Relaxed structures from a DFT study of these cases:
- an As dangling bond (backed by one As, one Ga and one In) near the interface of Al2O3 on As-terminated In0.5Ga0.5As(001)
- an As dangling bond (backed by one As, one Ga and one In) with added H near the interface of Al2O3 on As-terminated In0.5Ga0.5As(001)

They can include metastable forms and reference structures, such as a clean host or a free molecule. Learned potentials proposed many of the starting structures, and made any amorphous part.

A periodic cell (Al58As56Ga24H4In24O81, charge -1, net moment 1 μB), relaxed in r2SCAN:
247
Lattice="11.849 0 0 0 11.7451 0 -0.5169 -0.4714 31.2563" pbc="T T T"
As 0.94 0.748 0.23
As 7.935 2.078 0.231
As 4.134 4.707 0.201
As 8.118 7.739 0.262
As 10.646 4.832 0.405
H 5.241 5.732 0.397
As 0.667 6.501 0.495
As 3.469 9.357 0.637
As 9.6 9.701 0.646
In 11.802 2.758 1.579
In 5.789 8.718 1.57
Ga 2.65 11.469 1.617
In 5.72 2.942 1.694
Ga 8.519 0.008 1.752
Ga 2.622 5.711 1.907
Ga 9.007 5.938 1.87
In 11.691 8.607 1.897
As 4.108 1.302 3.029
As 10.081 1.384 3.121
As 7.387 4.417 3.127
As 4.184 7.185 3.193
As 7.252 10.175 3.219
As 1.419 4.116 3.311
As 1.395 10.13 3.319
As 10.137 7.283 3.529
Ga 8.69 2.828 4.598
Ga 2.847 2.722 4.696
In 5.714 5.716 4.715
Ga 2.81 8.633 4.697
In 11.584 11.617 4.69
In 5.658 11.662 4.666
In 11.724 5.643 4.802
Ga 8.649 8.752 4.786
As 1.42 1.292 6.146
As 7.325 1.36 6.104
As 4.17 4.196 6.186
As 10.026 4.223 6.179
As 1.464 7.175 6.195
As 7.284 7.229 6.182
As 4.129 10.143 6.164
As 10.034 10.18 6.225
Ga 8.667 -0.089 7.641
In 11.676 2.771 7.634
Ga 2.8 5.686 7.646
Ga 8.675 5.751 7.624
In 11.666 8.651 7.637
Ga 2.757 11.576 7.648
In 5.764 2.765 7.68
In 5.716 8.696 7.686
As 4.141 1.288 9.12
As 10.058 1.331 9.104
As 1.413 4.248 9.111
As 7.328 4.296 9.116
As 4.136 7.165 9.111
As 10.05 7.193 9.103
As 1.397 10.123 9.118
As 7.331 10.179 9.125
In 11.651 -0.14 10.592
Ga 2.78 2.767 10.583
Ga 8.717 2.833 10.555
In 5.719 5.731 10.635
In 11.626 5.696 10.585
Ga 2.743 8.605 10.57
Ga 8.709 8.703 10.587
In 5.737 -0.142 10.652
As 7.361 1.412 12.035
As 1.354 7.161 12.046
As 7.358 7.212 12.044
As 4.137 10.038 12.011
As 1.389 1.339 12.053
As 4.121 4.225 12.081
As 10.079 4.207 12.09
As 10.083 10.152 12.083
Ga 2.753 11.514 13.415
Ga 8.762 -0.006 13.502
Ga 2.666 5.644 13.528
Ga 8.721 5.732 13.502
In -0.159 2.784 13.642
In 5.788 2.832 13.595
In -0.193 8.642 13.58
In 5.738 8.621 13.561
As 4.098 1.253 14.818
As 7.298 10.327 14.83
As 4.063 7.089 14.907
As 9.978 7.206 15.02
As 1.431 10.138 14.974
As 7.332 4.41 15.081
As 10.138 1.319 15.164
As 1.327 4.29 15.177
Ga 8.59 8.889 16.309
In 5.582 -0.174 16.409
Ga 2.71 2.546 16.408
Ga 2.852 8.665 16.399
Ga 8.743 2.945 16.481
In 5.508 5.684 16.596
In -0.177 6.021 16.674
In -0.168 11.413 16.701
As 6.538 7.961 17.53
H 8.434 0.314 17.734
As 7.342 1.369 17.747
As 2.067 0.589 17.788
As 4.543 3.454 17.759
H 2.629 6.22 17.785
As 10.369 9.422 17.863
As 4.685 9.617 17.903
As 1.617 7.336 18.09
As 10.001 4.549 18.223
Al 2.985 3.959 19.423
O 9.64 -0.275 19.758
O 1.368 4.605 19.755
O 6.871 5.885 19.82
Al -0.203 3.732 19.853
Al 6.923 7.832 19.912
O -0.018 1.952 19.98
Al 8.629 5.695 19.96
Al 1.567 1.064 20.093
Al 7.459 1.742 20.166
O 6.945 9.595 20.199
O 4.508 0.369 20.321
O 8.765 7.468 20.412
Al 10.398 1.04 20.507
O 9.128 2.32 20.521
O 3.801 5.186 20.514
Al 8.332 10.652 20.5
Al 5.602 10.803 20.558
Al 4.501 1.987 20.738
O 2.736 2.511 20.678
O 6.107 2.805 20.697
O 7.121 0.158 20.902
Al 5.455 5.748 20.858
Al 2.081 5.916 20.924
O 5.455 7.511 21.09
O 1.144 -0.098 21.311
O 2.634 7.539 21.453
O 11.129 3.865 21.592
O 8.73 4.953 21.598
O 0.349 6.424 21.577
Al 9.852 8.241 21.653
O -0.31 8.913 21.855
O 9.121 9.865 21.883
Al 9.329 3.322 22.01
Al 4.15 8.32 22.009
O 4.729 10.04 21.995
O 10.496 0.739 22.287
Al 6.181 3.34 22.449
O 1.986 4.809 22.433
O 6.23 5.14 22.398
Al 1.077 7.863 22.395
Al 0.647 10.413 22.381
O 4.419 2.681 22.486
O 7.791 2.555 22.644
Al 0.195 5.008 22.594
Al 2.702 3.234 22.657
Al 7.922 5.907 22.903
O 9.29 7.162 22.988
O 1.917 9.415 23.061
Al 9.736 10.859 23.208
Al 11.42 1.865 23.315
O 1.239 2.468 23.28
Al 4.79 10.989 23.55
O 5.885 0.757 23.738
O 10.089 2.992 23.675
O 4.11 7.737 23.725
O 11.402 10.734 23.831
O 8.466 0.022 24.007
Al 7.47 1.481 24.006
O 3.527 0.53 24.096
O 1.233 7.295 24.095
O 7.092 7.064 24.227
O 6.115 3.164 24.307
O -0.401 5.169 24.293
Al 4.624 1.964 24.403
O 8.316 4.864 24.373
O 6.128 10.013 24.355
O 9.054 9.435 24.536
O 3.219 3.322 24.592
Al 8.813 7.714 24.619
Al 2.583 8.572 24.558
Al 5.399 7.197 24.782
O 3.765 9.986 24.843
Al 9.961 4.3 24.879
Al 7.709 10.443 24.946
O -0.008 1.416 24.991
Al 6.683 4.641 25.093
Al 1.542 2.422 25.173
O 5.122 5.493 25.267
Al 0.828 6.057 25.312
Al -0.123 -0.264 25.39
Al 3.018 -0.278 25.653
O 7.896 1.67 25.8
Al 3.61 4.623 25.79
O 2.494 5.914 25.937
O 1.357 10.759 25.944
O 9.571 6.964 25.962
Al 5.309 9.863 25.974
O 4.934 1.984 26.243
O 0.985 3.717 26.214
O 2.456 1.325 26.262
O 5.33 8.105 26.314
O 2.241 8.451 26.32
O 9.863 3.465 26.436
O 10.33 0.057 26.477
Al 9.524 1.676 26.588
O 7.102 10.268 26.586
Al 6.55 2.339 26.745
O 6.825 4.101 26.743
O 0.309 6.699 26.897
O 4.409 11.125 26.872
Al 10.605 7.543 27.229
O 11.149 9.248 27.259
Al 1.143 9.564 27.338
O 3.511 3.863 27.44
Al 3.501 2.043 27.516
Al 2.154 6.991 27.462
Al 1.106 3.666 27.957
Al 5.211 7.628 28.044
Al 10.624 10.824 27.978
O 3.839 6.536 28.25
Al 7.683 10.028 28.248
Al 9.694 3.717 28.285
Al 6.758 4.851 28.337
O 9.374 1.943 28.361
O 6.891 2.029 28.413
O 6.592 6.586 28.42
O 8.391 8.475 28.381
O 0.46 11.129 28.381
O 1.844 2.136 28.6
Al 4.746 11.226 28.635
O 11.354 4.111 28.669
O 1.688 5.292 28.697
O 1.773 8.449 28.659
O 9.046 11.123 28.705
O 8.467 4.919 28.753
O 10.348 6.765 28.828
O 4.703 9.166 28.781
O 4.447 1.347 28.889
Al 3.618 4.896 28.966
O 6.541 11.182 29.005
Al 8.442 6.866 29.089
Al 7.996 0.816 29.193
O 5.424 4.105 29.208
O 2.972 11.043 29.181
Al 1.55 0.467 29.343
Al -0.079 5.736 29.34
Al 3.059 9.28 29.584
Al 5.665 2.36 29.69
H 9.511 9.433 30.473

A periodic cell (Al58As56Ga24H4In24O81), relaxed in r2SCAN:
247
Lattice="11.849 0 0 0 11.7451 0 -0.5169 -0.4714 31.2563" pbc="T T T"
As 0.942 0.767 0.235
As 7.917 2.065 0.213
As 4.145 4.734 0.217
As 8.122 7.761 0.268
As 10.692 4.91 0.424
H 5.254 5.765 0.361
As 0.718 6.571 0.504
As 3.484 9.397 0.65
As 9.606 9.727 0.644
In -0.02 2.806 1.569
In 5.807 8.757 1.576
Ga 2.67 11.517 1.62
In 5.739 2.992 1.703
Ga 8.53 0.041 1.758
Ga 2.652 5.766 1.923
Ga 9.029 5.998 1.887
In 11.712 8.671 1.902
As 4.123 1.36 3.042
As 10.096 1.442 3.115
As 7.412 4.469 3.132
As 4.205 7.243 3.212
As 7.263 10.224 3.232
As 1.435 4.17 3.318
As 1.415 10.192 3.332
As 10.16 7.35 3.543
Ga 8.715 2.89 4.603
In 11.605 -0.054 4.691
In 5.678 -0.018 4.675
Ga 2.867 2.789 4.709
In 5.743 5.778 4.723
Ga 2.829 8.699 4.709
In 11.748 5.707 4.808
Ga 8.673 8.824 4.8
As 7.34 1.436 6.117
As 1.434 1.368 6.162
As 4.187 4.275 6.204
As 10.043 4.298 6.19
As 1.48 7.248 6.212
As 7.302 7.304 6.196
As 4.144 10.22 6.18
As 10.05 10.269 6.241
In 11.695 2.856 7.644
Ga 8.697 5.834 7.632
In 11.686 8.739 7.64
Ga 2.775 -0.085 7.659
Ga 8.685 0.006 7.66
In 5.787 2.851 7.691
Ga 2.823 5.773 7.664
In 5.736 8.778 7.694
As 4.155 1.384 9.136
As 10.069 1.444 9.137
As 1.425 4.341 9.13
As 7.345 4.391 9.136
As 4.153 7.261 9.138
As 10.063 7.291 9.114
As 1.411 10.213 9.136
As 7.343 10.27 9.142
In 11.664 -0.042 10.595
Ga 2.798 2.869 10.592
Ga 8.737 2.961 10.594
In 11.642 5.802 10.589
Ga 2.759 8.707 10.589
Ga 8.726 8.803 10.595
In 5.752 -0.043 10.66
In 5.748 5.833 10.652
As 4.146 10.148 12.041
As 1.393 1.447 12.062
As 7.383 1.509 12.051
As 4.135 4.339 12.098
As 10.077 4.384 12.147
As 1.355 7.27 12.07
As 7.372 7.334 12.08
As 10.098 10.252 12.1
Ga 2.753 -0.113 13.423
Ga 8.776 0.086 13.511
Ga 2.683 5.768 13.532
In -0.147 2.921 13.621
In 5.816 2.946 13.586
Ga 8.726 5.923 13.597
In 5.753 8.741 13.589
In -0.192 8.75 13.602
As 4.115 1.367 14.801
As 4.063 7.219 14.934
As 7.318 10.441 14.876
As 1.444 10.229 15.004
As 10.148 1.455 15.144
As 7.352 4.52 15.098
As 1.35 4.402 15.174
As 10.012 7.416 15.188
In 5.56 -0.069 16.408
Ga 2.768 2.694 16.381
Ga 8.761 3.051 16.486
Ga 2.838 8.749 16.456
Ga 8.579 9.107 16.474
In -0.074 -0.078 16.639
In 5.516 5.788 16.573
In -0.124 6.076 16.704
As 6.557 8.038 17.563
H 8.414 0.404 17.674
As 7.327 1.47 17.71
As 4.59 3.569 17.735
As 2.166 0.711 17.766
As 4.731 9.709 17.945
H 2.581 6.409 17.987
As 10.041 4.552 18.212
As 1.535 7.521 18.157
As 10.361 9.906 18.15
Al 2.996 3.894 19.419
O 9.655 11.29 19.596
O 1.379 4.555 19.741
Al -0.186 3.662 19.822
O 6.874 5.828 19.806
O -0.027 1.866 19.916
Al 8.637 5.636 19.948
Al 6.911 7.751 19.93
Al 1.589 1.015 20.08
Al 7.413 1.72 20.126
O 6.926 9.498 20.26
O 4.462 0.306 20.365
Al 10.41 0.928 20.432
O 8.778 7.407 20.385
O 9.125 2.183 20.468
O 3.795 5.1 20.549
Al 8.285 10.566 20.49
Al 5.533 10.701 20.486
O 2.734 2.457 20.682
O 6.058 2.752 20.693
O 7.117 0.103 20.781
Al 4.474 1.91 20.809
Al 5.453 5.664 20.85
Al 2.084 5.817 20.965
O 5.437 7.425 21.082
O 1.118 -0.184 21.248
O 2.622 7.451 21.45
O 11.127 3.773 21.551
O 8.734 4.864 21.571
O 0.335 6.344 21.572
Al 9.854 8.166 21.637
O -0.317 8.84 21.845
O 9.149 9.819 21.828
Al 9.331 3.218 21.962
Al 4.136 8.238 22.009
O 4.705 9.958 21.972
O 10.487 0.634 22.205
O 6.24 5.066 22.383
Al 1.066 7.786 22.39
Al 0.646 10.342 22.359
O 4.406 2.621 22.514
Al 6.176 3.275 22.451
O 1.954 4.726 22.454
O 7.781 2.468 22.59
Al 0.161 4.924 22.58
Al 2.688 3.169 22.702
Al 7.926 5.817 22.892
O 9.269 7.095 22.965
O 1.908 9.341 23.046
Al 9.723 10.757 23.211
Al 11.408 1.747 23.284
O 1.227 2.361 23.265
Al 4.777 10.913 23.528
O 10.082 2.887 23.628
O 5.879 0.689 23.707
O 4.098 7.657 23.722
O 11.4 10.685 23.808
O 8.461 -0.039 23.973
Al 7.461 1.422 23.988
O 3.522 0.456 24.084
O 1.214 7.223 24.087
O 7.083 6.971 24.224
O 6.134 3.088 24.298
O 11.424 5.085 24.275
O 6.119 9.947 24.336
Al 4.618 1.887 24.402
O 8.32 4.775 24.352
O 9.035 9.376 24.479
O 3.195 3.253 24.59
Al 8.794 7.649 24.604
Al 2.568 8.499 24.557
Al 9.956 4.187 24.849
Al 5.387 7.117 24.78
O 3.754 9.911 24.828
Al 7.696 10.391 24.929
O -0.04 1.341 24.979
Al 6.685 4.577 25.089
Al 1.51 2.345 25.174
O 5.111 5.41 25.253
Al 0.81 5.978 25.302
Al -0.136 -0.34 25.39
Al 3.01 -0.35 25.644
O 7.883 1.591 25.784
Al 3.594 4.556 25.79
O 2.477 5.846 25.926
O 1.347 10.69 25.937
O 9.55 6.928 25.953
Al 5.301 9.792 25.959
O 2.443 1.255 26.247
O 4.921 1.928 26.23
O 0.958 3.651 26.202
O 5.325 8.034 26.306
O 2.227 8.384 26.317
O 9.852 3.379 26.412
O 10.308 -0.027 26.464
Al 9.507 1.593 26.584
O 7.1 10.2 26.567
Al 6.54 2.274 26.732
O 6.825 4.037 26.736
O 0.291 6.634 26.876
O 4.408 11.061 26.852
Al 10.594 7.478 27.224
O 11.14 9.183 27.252
Al 1.133 9.5 27.34
O 3.489 3.8 27.434
Al 3.478 1.982 27.51
Al 2.129 6.922 27.46
Al 1.083 3.612 27.95
Al 5.195 7.563 28.042
Al 10.606 10.753 27.976
O 3.821 6.471 28.236
Al 7.668 9.967 28.238
O 9.358 1.878 28.35
Al 9.675 3.652 28.26
Al 6.746 4.787 28.336
O 6.877 1.96 28.397
O 6.578 6.523 28.428
O 8.378 8.416 28.372
O 0.437 11.071 28.38
O 1.826 2.078 28.58
Al 4.73 11.162 28.621
O 11.33 4.045 28.664
O 1.662 5.23 28.696
O 1.76 8.385 28.659
O 9.028 11.065 28.696
O 8.455 4.851 28.752
O 10.332 6.703 28.823
O 4.684 9.104 28.77
O 4.43 1.284 28.877
Al 3.599 4.837 28.963
O 6.525 11.12 28.992
Al 8.431 6.813 29.091
O 2.947 10.985 29.145
Al 7.979 0.755 29.188
O 5.405 4.036 29.193
Al 1.531 0.414 29.331
Al -0.118 5.662 29.376
Al 3.042 9.228 29.577
Al 5.653 2.295 29.674
H 9.514 9.456 30.471

A periodic cell (Al58As56Ga24H4In24O81, charge -2), relaxed in r2SCAN:
247
Lattice="11.849 0 0 0 11.7451 0 -0.5169 -0.4714 31.2563" pbc="T T T"
As 0.903 0.702 0.191
As 7.987 2.039 0.178
As 4.171 4.731 0.23
As 8.111 7.74 0.229
As 10.638 4.838 0.436
H 5.277 5.752 0.441
As 0.663 6.504 0.533
As 3.432 9.326 0.621
As 9.596 9.693 0.622
In 11.794 2.731 1.556
In 5.763 8.72 1.555
Ga 2.623 11.451 1.593
Ga 8.521 0.001 1.722
In 5.74 2.923 1.658
Ga 2.628 5.711 1.915
Ga 8.988 5.944 1.873
In 11.67 8.614 1.904
As 4.095 1.299 2.996
As 10.07 1.374 3.112
As 7.375 4.406 3.115
As 4.171 7.192 3.203
As 7.237 10.179 3.195
As 1.408 4.102 3.293
As 1.377 10.134 3.32
As 10.11 7.293 3.532
Ga 8.677 2.824 4.589
In 5.633 11.66 4.644
Ga 2.834 2.716 4.682
In 5.695 5.704 4.707
Ga 2.787 8.636 4.7
In 11.562 11.616 4.694
In 11.703 5.633 4.782
Ga 8.619 8.76 4.784
As 1.398 1.297 6.138
As 7.293 1.364 6.087
As 4.142 4.196 6.18
As 10.002 4.226 6.168
As 1.43 7.176 6.184
As 7.252 7.233 6.173
As 4.104 10.152 6.157
As 9.997 10.188 6.227
Ga 8.625 -0.077 7.643
In 11.648 2.775 7.628
Ga 2.766 5.692 7.641
Ga 8.643 5.756 7.616
In 11.63 8.652 7.632
Ga 2.727 11.583 7.645
In 5.734 2.766 7.677
In 5.68 8.698 7.681
As 4.103 1.297 9.114
As 10.019 1.349 9.1
As 1.375 4.259 9.104
As 7.291 4.305 9.107
As 4.093 7.176 9.107
As 10.006 7.202 9.093
As 1.356 10.135 9.107
As 7.276 10.195 9.121
In 11.608 -0.127 10.591
Ga 2.74 2.777 10.58
Ga 8.676 2.851 10.564
In 5.679 5.74 10.632
In 11.578 5.701 10.579
Ga 2.693 8.618 10.571
Ga 8.659 8.72 10.577
In 5.675 -0.137 10.67
As 1.336 1.365 12.048
As 7.318 1.417 12.028
As 1.292 7.178 12.032
As 7.307 7.238 12.032
As 4.053 10.062 12.03
As 4.08 4.233 12.073
As 10.027 4.237 12.099
As 10.027 10.168 12.066
Ga 8.71 0.002 13.516
Ga 2.61 5.659 13.505
Ga 8.678 5.786 13.516
Ga 2.652 11.535 13.454
In 5.752 2.841 13.595
In 5.686 8.65 13.557
In 11.587 8.658 13.573
In -0.213 2.802 13.652
As 4.064 1.256 14.809
As 7.263 10.319 14.84
As 3.982 7.128 14.865
As 9.907 7.268 15.048
As 1.276 10.183 15.013
As 7.292 4.444 15.058
As 10.095 1.323 15.168
As 1.277 4.324 15.165
In 5.554 -0.176 16.416
Ga 2.666 2.564 16.378
Ga 2.774 8.717 16.358
Ga 8.49 8.892 16.413
Ga 8.72 2.983 16.458
In 5.421 5.706 16.531
In -0.206 6.093 16.661
In 11.501 11.395 16.868
As 6.445 7.919 17.537
As 2.011 0.556 17.689
As 7.306 1.435 17.718
As 4.517 3.503 17.676
H 8.413 0.374 17.786
H 2.547 6.423 17.937
As 4.618 9.603 17.875
As 1.482 7.52 18.078
As 10.017 4.594 18.21
As 9.905 9.672 18.199
Al 3.031 3.949 19.414
Al -0.152 3.871 19.85
O 1.442 4.671 19.766
O 6.874 5.795 19.788
O 0.041 2.095 19.858
Al 6.935 7.76 19.914
Al 1.578 1.116 19.965
Al 8.628 5.616 19.99
Al 7.459 1.738 20.12
O 6.952 9.508 20.159
Al 8.524 10.448 20.243
O 4.636 0.315 20.39
O 9.106 2.381 20.432
O 2.796 2.445 20.483
O 8.729 7.369 20.491
Al 10.517 1.301 20.58
O 3.833 5.137 20.553
Al 5.764 10.774 20.586
O 7.327 0.07 20.699
O 10.003 11.428 20.72
Al 4.477 1.916 20.825
O 6.091 2.724 20.761
Al 5.487 5.676 20.856
Al 2.156 5.871 21.004
O 5.494 7.435 21.092
O 1.078 -0.007 21.191
O 2.689 7.532 21.431
O 11.194 3.908 21.607
O 8.722 4.866 21.615
O 0.427 6.43 21.58
Al 9.802 8.206 21.743
O -0.327 8.902 21.812
Al 4.222 8.296 21.98
O 8.947 9.716 21.952
O 4.817 10.003 21.99
Al 9.387 3.255 22.089
Al 0.629 10.452 22.222
Al 1.107 7.919 22.32
O 10.417 1.402 22.377
O 6.229 5.079 22.396
O 4.353 2.664 22.527
Al 6.207 3.279 22.489
O 1.995 4.781 22.511
Al 9.75 11.247 22.549
Al 0.189 5.073 22.639
O 7.835 2.499 22.688
Al 7.899 5.856 22.88
Al 2.73 3.286 22.962
O 9.339 7.04 23.048
O 1.917 9.501 22.959
O 1.267 2.446 23.525
Al 4.86 10.971 23.526
O 11.303 10.99 23.501
Al 11.372 2.224 23.555
O 5.942 0.752 23.686
O 4.12 7.743 23.704
O 10.096 3.382 23.819
O 8.57 -0.124 23.853
Al 7.581 1.331 23.967
O 1.293 7.406 24.042
O 3.587 0.528 24.113
O 7.061 7.085 24.174
O 6.066 3.173 24.318
O 6.209 10.008 24.326
Al 4.688 1.928 24.445
O 8.22 4.934 24.42
O -0.271 5.28 24.351
Al 2.609 8.65 24.476
O 3.27 3.318 24.728
Al 8.796 7.499 24.69
Al 5.404 7.22 24.776
O 3.818 9.99 24.791
Al 7.873 10.292 24.874
O 9.1 9.128 24.982
Al 6.638 4.622 25.113
Al 9.933 4.703 25.077
Al -0.261 -0.294 25.182
O -0.257 1.522 25.189
O 5.121 5.527 25.32
Al 0.901 6.223 25.277
Al 1.514 2.376 25.365
Al 3.019 -0.321 25.616
O 8.034 1.657 25.701
O 1.266 10.752 25.742
Al 3.642 4.642 25.879
O 9.69 6.535 25.91
Al 5.405 9.89 25.945
O 2.507 5.92 25.952
O 2.481 1.246 26.324
O 5.017 1.895 26.265
O 5.366 8.128 26.316
O 2.271 8.487 26.257
O 10.271 -0.084 26.377
Al 9.75 1.713 26.426
O 1.01 3.642 26.387
O 9.878 3.573 26.474
O 7.146 10.332 26.53
Al 6.67 2.272 26.68
O 6.821 4.05 26.748
O 0.36 6.738 26.892
O 4.401 11.056 26.868
Al 10.592 7.465 27.207
O 11.165 9.166 27.23
Al 1.131 9.56 27.241
Al 2.184 7.036 27.442
Al 3.582 1.997 27.538
O 3.593 3.829 27.486
Al 10.655 10.771 27.873
Al 5.225 7.607 28.032
Al 1.111 3.598 28.102
Al 7.757 9.963 28.15
O 3.842 6.514 28.241
O 8.464 8.368 28.212
O 9.496 1.863 28.251
Al 9.715 3.667 28.276
Al 6.772 4.8 28.34
O 0.506 11.1 28.278
O 6.996 1.96 28.356
O 6.595 6.541 28.411
O 1.8 8.465 28.601
Al 4.801 11.159 28.624
O 1.921 2.086 28.669
O 9.118 11.024 28.689
O 11.358 4.044 28.785
O 8.476 4.868 28.772
O 1.703 5.225 28.781
O 10.371 6.695 28.815
O 4.719 9.126 28.808
O 4.535 1.282 28.888
Al 3.624 4.876 28.998
O 6.609 11.09 28.967
Al 8.11 0.749 29.104
Al 8.46 6.809 29.067
O 3.012 11.026 29.198
Al 1.572 0.405 29.32
O 5.484 4.035 29.252
Al -0.068 5.687 29.395
Al 5.778 2.286 29.64
Al 3.064 9.266 29.567
H 9.515 9.433 30.454

A periodic cell (Al58As56Ga24H4In24O81, charge -1, net moment 1 μB), relaxed in r2SCAN:
247
Lattice="11.849 0 0 0 11.7451 0 -0.5169 -0.4714 31.2563" pbc="T T T"
As 4.036 4.744 0.143
As 0.969 0.679 0.258
As 8.164 7.668 0.286
As 8.411 1.823 0.395
As 10.641 4.734 0.418
H 5.242 5.634 0.387
As 0.641 6.427 0.505
As 3.535 9.346 0.627
As 9.693 9.586 0.664
In 5.951 2.728 1.324
In 11.796 2.668 1.604
In 5.855 8.684 1.556
Ga 2.738 11.461 1.627
Ga 8.731 11.613 1.822
Ga 2.632 5.705 1.885
Ga 9.025 5.836 1.894
In 11.762 8.535 1.911
As 4.249 1.313 2.932
As 7.389 4.264 3.028
As 4.232 7.151 3.177
As 7.334 10.107 3.237
As 10.207 1.285 3.257
As 1.463 4.07 3.285
As 1.47 10.081 3.31
As 10.177 7.211 3.524
Ga 2.95 2.688 4.616
Ga 8.734 2.772 4.574
In 5.78 5.623 4.622
In 5.713 11.635 4.603
Ga 2.877 8.596 4.682
In -0.077 5.581 4.783
Ga 8.701 8.677 4.785
In 11.716 11.537 4.768
As 1.544 1.269 6.144
As 7.367 1.308 6.09
As 7.322 7.142 6.15
As 4.196 10.123 6.142
As 4.227 4.165 6.154
As 10.061 4.18 6.169
As 1.505 7.139 6.171
As 10.09 10.107 6.233
In -0.116 2.725 7.579
In 5.81 2.727 7.642
Ga 2.845 5.655 7.594
Ga 8.718 5.704 7.606
In 5.771 8.643 7.624
In 11.719 8.595 7.636
Ga 2.843 11.551 7.64
Ga 8.717 11.607 7.604
As 4.201 1.271 9.129
As 10.108 1.292 9.068
As 1.451 4.224 9.069
As 7.368 4.249 9.107
As 4.172 7.139 9.071
As 10.079 7.155 9.105
As 1.46 10.09 9.104
As 7.372 10.131 9.089
Ga 2.814 2.768 10.536
Ga 8.764 2.78 10.518
In 11.665 5.654 10.548
Ga 2.808 8.581 10.543
In -0.155 11.57 10.546
In 5.737 5.697 10.578
Ga 8.729 8.67 10.56
In 5.803 11.566 10.614
As 1.411 1.351 11.998
As 7.404 1.374 12.028
As 1.394 7.134 12.009
As 7.332 7.196 12.015
As 4.208 10.018 12.003
As 4.149 4.212 12.067
As 10.103 4.173 12.06
As 10.107 10.135 12.05
Ga 2.815 -0.186 13.308
Ga 8.683 5.683 13.407
Ga 8.792 -0.046 13.488
Ga 2.696 5.641 13.491
In -0.161 8.622 13.506
In -0.144 2.756 13.611
In 5.82 2.81 13.556
In 5.776 8.609 13.604
As 4.153 1.227 14.797
As 1.441 10.228 14.823
As 4.022 7.09 14.944
As 9.987 7.119 14.877
As 7.436 10.251 14.896
As 7.331 4.4 15.061
As 10.141 1.321 15.164
As 1.401 4.224 15.154
Ga 2.863 8.839 16.274
Ga 8.801 8.761 16.321
In 5.642 -0.224 16.367
Ga 2.792 2.498 16.421
Ga 8.705 2.917 16.475
In 11.535 5.766 16.493
In 5.534 5.703 16.589
In -0.077 11.49 16.625
As 0.766 7.957 17.513
As 6.592 7.965 17.518
H 8.419 0.324 17.761
As 2.121 0.569 17.806
As 7.312 1.362 17.775
As 4.551 3.509 17.779
As 10.653 9.445 17.94
As 4.67 9.591 17.866
As 9.963 4.529 18.258
H 1.092 7.666 18.965
Al 2.984 3.98 19.44
O 1.383 4.693 19.748
O 9.6 -0.222 19.75
O 6.861 5.92 19.838
Al -0.192 3.778 19.868
Al 6.902 7.872 19.916
O -0.027 1.991 19.962
Al 8.615 5.736 19.994
Al 1.549 1.086 20.087
Al 7.444 1.771 20.2
O 6.925 9.647 20.19
O 4.515 0.391 20.321
O 8.753 7.515 20.413
Al 10.382 1.08 20.509
O 9.108 2.362 20.534
Al 8.32 10.698 20.524
O 2.719 2.526 20.639
O 3.797 5.199 20.552
Al 5.616 10.857 20.637
O 6.086 2.827 20.714
Al 4.478 2.008 20.755
Al 5.452 5.778 20.882
O 7.117 0.195 20.965
Al 2.106 5.879 21.033
O 5.432 7.548 21.085
O 1.108 -0.08 21.295
O 2.613 7.558 21.398
O 11.121 3.895 21.593
O 8.717 4.991 21.627
O 0.361 6.427 21.584
Al 9.821 8.28 21.674
O -0.331 8.93 21.841
O 9.104 9.908 21.897
Al 9.306 3.35 22.032
Al 4.122 8.352 22.011
O 4.716 10.07 22.019
O 10.473 0.779 22.288
O 6.209 5.162 22.41
Al 1.058 7.892 22.376
Al 0.616 10.44 22.382
O 4.388 2.704 22.489
Al 6.154 3.361 22.469
O 1.964 4.808 22.497
Al 0.158 5.03 22.623
O 7.77 2.583 22.67
Al 2.696 3.246 22.757
Al 7.89 5.933 22.945
O 9.267 7.199 23.001
O 1.908 9.435 23.028
Al 9.693 10.893 23.245
Al 11.389 1.885 23.338
O 1.215 2.474 23.301
Al 4.766 11.015 23.586
O 10.075 3.036 23.686
O 4.079 7.742 23.713
O 5.857 0.783 23.761
O 11.374 10.757 23.83
O 8.446 0.089 24.047
O 3.505 0.556 24.119
Al 7.422 1.538 24.067
O 1.21 7.327 24.068
O 7.062 7.12 24.202
O 6.09 3.171 24.316
O 11.403 5.214 24.303
O 8.273 4.887 24.413
O 6.11 10.055 24.376
Al 4.611 1.975 24.468
O 9.018 9.494 24.532
O 3.206 3.337 24.618
Al 8.77 7.77 24.625
Al 2.555 8.597 24.559
Al 5.374 7.202 24.778
O 3.737 10.001 24.841
Al 9.931 4.325 24.914
O -0.045 1.424 25.003
Al 7.681 10.504 24.986
Al 1.492 2.428 25.204
Al 6.659 4.608 25.16
O 5.112 5.497 25.287
Al 0.793 6.109 25.3
Al -0.164 -0.253 25.409
Al 2.988 -0.263 25.67
Al 3.575 4.653 25.818
O 7.811 1.665 25.89
O 2.454 5.943 25.911
O 1.327 10.777 25.937
O 9.513 7.016 25.967
Al 5.288 9.876 25.993
O 0.932 3.736 26.209
O 2.426 1.343 26.27
O 4.911 2.027 26.297
O 5.303 8.116 26.298
O 2.202 8.476 26.314
O 10.284 0.077 26.483
O 9.815 3.473 26.453
Al 9.465 1.687 26.63
O 7.07 10.276 26.612
O 6.801 4.08 26.804
Al 6.505 2.323 26.921
O 0.261 6.755 26.857
O 4.388 11.153 26.863
Al 10.562 7.577 27.234
O 11.113 9.281 27.254
Al 1.108 9.593 27.346
Al 3.431 2.081 27.543
O 3.415 3.899 27.456
Al 2.101 7.016 27.464
Al 1.074 3.71 27.953
Al 5.182 7.649 28.033
Al 10.584 10.846 27.992
O 3.795 6.578 28.21
Al 9.655 3.732 28.327
Al 7.646 10.054 28.284
O 9.315 1.966 28.383
Al 6.721 4.881 28.377
O 6.564 6.617 28.417
O 8.361 8.501 28.406
O 0.424 11.162 28.37
O 6.829 2.095 28.625
O 1.782 2.161 28.601
Al 4.709 11.261 28.637
O 11.321 4.138 28.668
O 1.621 5.374 28.657
O 1.737 8.478 28.658
O 4.68 9.194 28.749
O 9.011 11.14 28.71
O 8.435 4.948 28.777
O 10.324 6.789 28.827
O 4.384 1.373 28.878
Al 3.56 4.972 28.987
O 6.499 11.221 29.02
Al 8.417 6.889 29.11
O 5.332 4.185 29.18
O 2.936 11.054 29.162
Al 7.978 0.825 29.297
Al 1.514 0.482 29.357
Al -0.119 5.757 29.363
Al 3.042 9.294 29.576
Al 5.469 2.463 29.794
H 9.558 9.384 30.49
